Relaxed structures: NaSO2Br

One point defect at a time was put into NaSO2Br: Na vacancy; S-on-Br antisite; S interstitial. The perfect cell has 30 atoms. Its lattice was held, and the atoms relaxed.

A neutral Na vacancy in NaSO2Br (P21/m), 30-atom cell, relaxed in PBEsol:
29
Lattice="5.4948 5.6787 0.337 1.9305 -5.6787 -6.5658 -3.5643 5.6787 -6.9028" pbc="T T T"
Br 2.04 4.228 -10.717
Br -1.654 1.453 -9.28
Br 3.675 1.387 -8.911
S 0.745 1.417 -8.352
S 0.866 7.099 -8.414
Na -2.947 4.327 -8.151
S 6.25 1.41 -8.044
Na 2.509 -1.454 -7.783
Na 2.562 4.216 -7.762
O 0.752 -3.022 -7.621
O 0.87 5.89 -7.57
O 0.862 8.321 -7.592
O 0.755 0.183 -7.545
O 0.781 2.618 -7.494
O 6.255 0.182 -7.254
O -2.345 5.438 -6.033
O 3.216 -2.637 -5.706
O 3.02 -0.214 -5.531
O 3.058 3.084 -5.548
O 3.032 5.516 -5.529
O 2.974 8.691 -5.494
Na 1.33 1.422 -5.293
Na 1.218 7.105 -5.314
S -2.462 4.303 -5.123
S 3.113 -1.493 -4.805
S 3.073 4.294 -4.706
Br 0.114 4.233 -4.173
Br 5.556 4.358 -3.869
Br 1.909 1.404 -2.359

A neutral S-on-Br antisite in NaSO2Br (P21/m), 30-atom cell, spin-polarized, relaxed in PBEsol:
30
Lattice="5.4948 5.6787 0.337 1.9305 -5.6787 -6.5658 -3.5643 5.6787 -6.9028" pbc="T T T"
Br 2.052 4.489 -10.81
S -1.584 1.428 -9.188
Br 3.744 1.475 -8.821
S 0.214 1.435 -8.312
S 0.962 7.065 -8.337
Na -2.827 4.265 -8.159
Na 2.433 4.051 -7.866
Na 2.395 -1.202 -7.846
O 0.928 -3.056 -7.66
O 0.516 0.216 -7.509
O 0.509 2.676 -7.541
O 0.965 5.871 -7.466
O 0.902 8.299 -7.531
O -2.393 5.459 -5.946
O 2.997 3.168 -5.678
O 2.942 -0.262 -5.646
O 3.15 -2.679 -5.528
O 3.038 8.715 -5.496
Na 1.346 1.47 -5.404
O 3.162 5.573 -5.309
Na 1.321 7.088 -5.24
Na 6.875 1.409 -5.126
S -2.422 4.285 -5.05
S 3.056 -1.433 -4.749
S 3.097 4.251 -4.673
Br 0.128 4.26 -4.218
Br 5.645 3.962 -3.889
Br 2.057 1.274 -2.411
S 4.398 7.108 -1.622
O 4.448 5.876 -0.812
